Relaxed structures: P6/mmm YSi2(10-10) on Pn-3m Cu2O(110)

3 cells of YSi2(10-10) on 2 of Cu2O(110), with [1-210] along [001]; the film is strained by +4.3% and +0.5% in the plane and −2.7% along its normal. The learned potential PET-MAD placed the film on the substrate, for up to three pairs of terminations. DFT then relaxed up to 6 Å on each side of the interface, with the rest of the substrate held and the rest of the film rigid, and the same atoms of each slab alone.

The interface (64 Cu, 32 O, 24 Si and 12 Y atoms), relaxed in r2SCAN+rVV10:
132
Lattice="4.2398 0 0 0 11.9919 0 0 0 50.4" pbc="T T F"
Cu 1.817 3.002 7.015
Cu 1.817 8.998 7.015
O 2.245 0.005 7.697
O 0.049 3.002 7.668
O 2.245 6.001 7.697
O 0.049 8.998 7.668
Cu 3.363 1.411 7.826
Cu 3.365 4.595 7.83
Cu 3.363 7.407 7.826
Cu 3.365 10.591 7.83
Cu 1.143 0.005 9.144
Cu 1.143 6.001 9.144
Cu 0.923 2.997 9.331
Cu 0.923 8.993 9.331
O 0.05 0.005 10.644
O 0.05 6.001 10.644
Cu 3.24 1.518 10.687
O 2.153 3.004 10.711
Cu 3.244 4.486 10.682
Cu 3.24 7.514 10.687
O 2.153 9 10.711
Cu 3.244 10.482 10.682
Cu 1.06 0 12.166
Cu 1.06 2.998 12.166
Cu 1.06 5.996 12.166
Cu 1.06 8.994 12.166
O 2.12 0 13.665
Cu 3.18 1.499 13.665
O 0 2.998 13.665
Cu 3.18 4.497 13.665
O 2.12 5.996 13.665
Cu 3.18 7.495 13.665
O 0 8.994 13.665
Cu 3.18 10.493 13.665
Cu 1.06 0 15.164
Cu 1.06 2.998 15.164
Cu 1.06 5.996 15.164
Cu 1.06 8.994 15.164
O 0 0 16.663
Cu 3.18 1.499 16.663
O 2.12 2.998 16.663
Cu 3.18 4.497 16.663
O 0 5.996 16.663
Cu 3.18 7.495 16.663
O 2.12 8.994 16.663
Cu 3.18 10.493 16.663
Cu 1.06 0 18.162
Cu 1.06 2.998 18.162
Cu 1.06 5.996 18.162
Cu 1.06 8.994 18.162
O 2.12 0 19.661
Cu 3.18 1.499 19.661
O 0 2.998 19.661
Cu 3.18 4.497 19.661
O 2.12 5.996 19.661
Cu 3.18 7.495 19.661
O 0 8.994 19.661
Cu 3.18 10.493 19.661
Cu 1.06 0 21.16
Cu 1.06 2.998 21.16
Cu 1.06 5.996 21.16
Cu 1.06 8.994 21.16
O 0 0 22.659
Cu 3.18 1.499 22.659
O 2.12 2.998 22.659
Cu 3.18 4.497 22.659
O 0 5.996 22.659
Cu 3.18 7.495 22.659
O 2.12 8.994 22.659
Cu 3.18 10.493 22.659
Cu 1.06 0 24.158
Cu 1.06 2.998 24.158
Cu 1.06 5.996 24.158
Cu 1.06 8.994 24.158
Cu 3.153 7.448 25.434
O 3.992 9.084 25.436
O 2.347 5.794 25.452
Cu 3.004 10.624 25.539
O 2.048 0.192 25.693
Cu 3.456 4.353 25.698
Cu 3.282 1.566 25.809
O 0.326 2.899 25.87
Cu 1.211 5.955 26.875
Cu 0.767 8.946 26.943
Cu 0.803 11.92 27.034
Cu 1.37 3.095 27.42
Cu 2.986 7.481 28.144
O 0.086 6.24 28.264
O 3.717 11.787 28.294
Cu 2.608 10.333 28.449
Cu 3.431 4.652 28.536
O 1.702 8.729 28.485
Cu 3.108 1.491 28.759
O 2.389 3.2 28.994
Cu 0.744 7.452 29.775
Cu 0.585 11.316 29.845
Si 0.476 1.353 30.922
Si 0.477 5.442 30.907
Si 0.509 9.369 31
Y 2.556 3.382 31.2
Y 2.668 7.373 32.08
Y 2.608 11.369 32.059
Si 0.519 1.425 33.206
Si 0.537 5.334 33.197
Si 0.546 9.369 33.264
Si 2.639 1.424 34.268
Si 2.658 5.341 34.269
Si 2.666 9.375 34.291
Y 0.538 3.387 35.438
Y 0.544 7.38 35.47
Y 0.534 11.369 35.465
Si 2.668 1.385 36.58
Si 2.668 5.382 36.58
Si 2.668 9.38 36.58
Si 0.547 1.379 37.669
Si 0.547 5.376 37.669
Si 0.547 9.373 37.669
Y 2.662 3.381 38.795
Y 2.662 7.378 38.795
Y 2.662 11.376 38.795
Si 0.542 1.381 39.985
Si 0.542 5.379 39.985
Si 0.542 9.376 39.985
Si 2.666 1.385 41.113
Si 2.666 5.383 41.113
Si 2.666 9.38 41.113
Y 0.541 3.379 42.335
Y 0.541 7.377 42.335
Y 0.541 11.374 42.335
Si 2.658 1.378 43.387
Si 2.658 5.376 43.387
Si 2.658 9.373 43.387

The strained slab of P6/mmm YSi2(10-10) alone (24 Si and 12 Y atoms), relaxed in r2SCAN+rVV10:
36
Lattice="4.2398 0 0 0 11.9919 0 0 0 25.6" pbc="T T F"
Si 0.551 1.385 6.619
Si 0.551 5.383 6.619
Si 0.55 9.38 6.619
Y 2.671 3.384 7.685
Y 2.671 7.382 7.685
Y 2.671 11.379 7.685
Si 0.551 1.386 8.884
Si 0.551 5.383 8.884
Si 0.551 9.381 8.884
Si 2.671 1.384 9.956
Si 2.671 5.382 9.956
Si 2.671 9.379 9.956
Y 0.551 3.384 11.147
Y 0.551 7.382 11.147
Y 0.551 11.379 11.147
Si 2.673 1.389 12.259
Si 2.673 5.386 12.259
Si 2.673 9.384 12.259
Si 0.552 1.383 13.348
Si 0.552 5.38 13.348
Si 0.552 9.377 13.348
Y 2.666 3.385 14.474
Y 2.666 7.382 14.474
Y 2.666 11.379 14.474
Si 0.547 1.385 15.665
Si 0.547 5.383 15.665
Si 0.547 9.38 15.665
Si 2.671 1.389 16.792
Si 2.671 5.386 16.792
Si 2.671 9.384 16.792
Y 0.546 3.383 18.014
Y 0.546 7.381 18.014
Y 0.546 11.378 18.014
Si 2.662 1.382 19.066
Si 2.662 5.38 19.066
Si 2.662 9.377 19.066
